Relaxed structures: Pnma IrSi(010) on P21/m ZrSe3(001)

3 cells of IrSi(010) on 5 of ZrSe3(001), with [100] along [100]; the film is strained by +0.4% and −2.0% in the plane and +2.1% along its normal. The learned potential PET-MAD placed the film on the substrate, for up to three pairs of terminations. DFT then relaxed up to 6 Å on each side of the interface, with the rest of the substrate held and the rest of the film rigid, and the same atoms of each slab alone.

The strained slab of Pnma IrSi(010) alone (48 Ir and 48 Si atoms), relaxed in r2SCAN+rVV10:
96
Lattice="0 5.4177 0 -18.805 0 0 0 0 25.6" pbc="T T F"
Si -15.777 1.511 7.086
Si -9.489 1.516 7.128
Si -3.202 1.51 7.096
Ir -13.652 2.4 7.12
Ir -1.073 2.397 7.103
Si -18.309 4.221 7.086
Si -12.079 4.22 7.095
Si -5.793 4.226 7.128
Ir -14.209 5.105 7.102
Ir -1.629 5.109 7.12
Ir -7.37 2.447 7.287
Ir -7.912 5.155 7.287
Ir -17.311 2.519 8.529
Ir -11.085 2.518 8.535
Ir -16.775 5.228 8.529
Ir -4.197 5.228 8.536
Ir -4.716 2.523 8.55
Ir -10.566 5.232 8.55
Si -12.836 0.791 8.675
Si -6.424 0.806 8.727
Si -0.254 0.803 8.678
Si -15.027 3.513 8.678
Si -8.858 3.515 8.727
Si -2.446 3.501 8.675
Si -9.656 1.538 10.319
Si -3.349 1.547 10.327
Si -15.921 1.554 10.318
Ir -7.342 2.522 10.32
Si -5.626 4.246 10.32
Si -18.166 4.262 10.319
Si -11.932 4.255 10.328
Ir -7.939 5.231 10.32
Ir -13.641 2.548 10.365
Ir -1.075 2.548 10.376
Ir -14.206 5.257 10.376
Ir -1.64 5.257 10.366
Si -12.753 0.809 12.002
Si -6.49 0.801 11.983
Si -0.208 0.805 12.006
Ir -17.321 2.531 11.983
Ir -11.051 2.525 11.98
Ir -4.784 2.525 11.968
Si -15.075 3.514 12.002
Si -8.794 3.509 11.978
Si -2.53 3.518 11.997
Ir -16.764 5.242 11.978
Ir -10.497 5.234 11.963
Ir -4.23 5.236 11.974
Si -15.893 1.551 13.65
Si -9.624 1.551 13.65
Si -3.356 1.551 13.65
Ir -13.65 2.56 13.648
Ir -7.381 2.56 13.648
Ir -1.113 2.56 13.648
Si -18.179 4.258 13.648
Si -11.91 4.258 13.648
Si -5.642 4.258 13.648
Ir -14.174 5.256 13.647
Ir -7.905 5.256 13.647
Ir -1.637 5.256 13.647
Si -12.796 0.828 15.336
Si -6.528 0.828 15.336
Si -0.26 0.828 15.336
Ir -17.31 2.518 15.271
Ir -11.041 2.518 15.271
Ir -4.773 2.518 15.271
Si -15.024 3.538 15.342
Si -8.756 3.538 15.342
Si -2.488 3.538 15.342
Ir -16.778 5.228 15.274
Ir -10.51 5.228 15.274
Ir -4.241 5.228 15.274
Si -15.943 1.564 17.026
Si -9.675 1.564 17.026
Si -3.406 1.564 17.026
Si -18.142 4.272 17.023
Si -11.874 4.272 17.023
Si -5.606 4.272 17.023
Ir -13.652 2.589 17.13
Ir -7.384 2.589 17.13
Ir -1.115 2.589 17.13
Ir -14.166 5.299 17.127
Ir -7.898 5.299 17.127
Ir -1.63 5.299 17.127
Si -12.621 0.868 18.573
Si -6.353 0.868 18.573
Si -0.085 0.868 18.573
Ir -17.316 2.661 18.567
Ir -11.048 2.661 18.567
Ir -4.779 2.661 18.567
Si -15.197 3.576 18.576
Si -8.928 3.576 18.576
Si -2.66 3.576 18.576
Ir -16.772 5.37 18.568
Ir -10.503 5.37 18.568
Ir -4.235 5.37 18.568
